Relaxed structures: Sr2ZnO2I2

In Sr2ZnO2I2, every Sr atom was replaced by Ca or Ba. Each began in the structure of Sr2ZnO2I2, and the atoms and the lattice relaxed within its symmetry.

Sr2ZnO2I2 (C2/m), relaxed in r2SCAN (VASP):
{"group": "C2/m", "cell": {"a": 11.761, "b": 4.191, "c": 8.454, "beta": 122.5}, "sites": [["I", "4i", 0.0719, 0.5, 0.3465], ["O", "4i", 0.1739, 0, 0.0608], ["Sr", "4i", 0.2043, 0, 0.7922], ["Zn", "2a", 0, 0, 0]]}

Sr2ZnO2I2 (C2/m), relaxed in PBEsol+D3(BJ) (SIESTA):
{"group": "C2/m", "cell": {"a": 11.707, "b": 4.063, "c": 8.048, "beta": 123.49}, "sites": [["I", "4i", 0.0748, 0.5, 0.3497], ["O", "4i", 0.176, 0, 0.0636], ["Sr", "4i", 0.1996, 0, 0.7812], ["Zn", "2a", 0, 0, 0]]}

Ca2ZnO2I2 (C2/m), relaxed in PBEsol+D3(BJ) (SIESTA) (doubtful: it relaxed to a cell whose proportions differ from the given one's by over 8%):
{"group": "C2/m", "cell": {"a": 11.356, "b": 3.898, "c": 7.796, "beta": 123.56}, "sites": [["Ca", "4i", 0.2019, 0, 0.7933], ["I", "4i", 0.0754, 0.5, 0.3487], ["O", "4i", 0.1844, 0, 0.07], ["Zn", "2a", 0, 0, 0]]}

Ba2ZnO2I2 (C2/m), relaxed in PBEsol (VASP) (doubtful: two programs disagree under PBEsol):
{"group": "C2/m", "cell": {"a": 12.074, "b": 4.32, "c": 8.54, "beta": 123.02}, "sites": [["Ba", "4i", 0.2027, 0, 0.7797], ["I", "4i", 0.0709, 0.5, 0.348], ["O", "4i", 0.1683, 0, 0.0575], ["Zn", "2a", 0, 0, 0]]}

Ba2ZnO2I2 (C2/m), relaxed in PBEsol+D3(BJ) (SIESTA):
{"group": "C2/m", "cell": {"a": 12.097, "b": 4.264, "c": 8.306, "beta": 123.66}, "sites": [["Ba", "4i", 0.1996, 0, 0.7731], ["I", "4i", 0.0709, 0.5, 0.3446], ["O", "4i", 0.1697, 0, 0.0602], ["Zn", "2a", 0, 0, 0]]}

Ba2ZnO2I2 (C2/m), held on the lattice of Sr2ZnO2I2, relaxed in r2SCAN (VASP) (doubtful: two programs disagree under PBEsol):
{"group": "C2/m", "cell": {"a": 11.76, "b": 4.191, "c": 8.454, "beta": 122.49}, "sites": [["Ba", "4i", 0.1958, 0, 0.7722], ["I", "4i", 0.0755, 0.5, 0.35], ["O", "4i", 0.1712, 0, 0.0595], ["Zn", "2a", 0, 0, 0]]}

Ba2ZnO2I2 (C2/m), held on the lattice of Sr2ZnO2I2, relaxed in PBEsol (VASP) (doubtful: two programs disagree under PBEsol):
{"group": "C2/m", "cell": {"a": 11.69, "b": 4.127, "c": 8.293, "beta": 122.77}, "sites": [["Ba", "4i", 0.1943, 0, 0.7689], ["I", "4i", 0.076, 0.5, 0.3502], ["O", "4i", 0.1722, 0, 0.0601], ["Zn", "2a", 0, 0, 0]]}

Ba2ZnO2I2 (C2/m), held on the lattice of Sr2ZnO2I2, relaxed in PBEsol+D3(BJ) (SIESTA):
{"group": "C2/m", "cell": {"a": 11.707, "b": 4.062, "c": 8.05, "beta": 123.49}, "sites": [["Ba", "4i", 0.1909, 0, 0.7621], ["I", "4i", 0.0747, 0.5, 0.3427], ["O", "4i", 0.1738, 0, 0.063], ["Zn", "2a", 0, 0, 0]]}
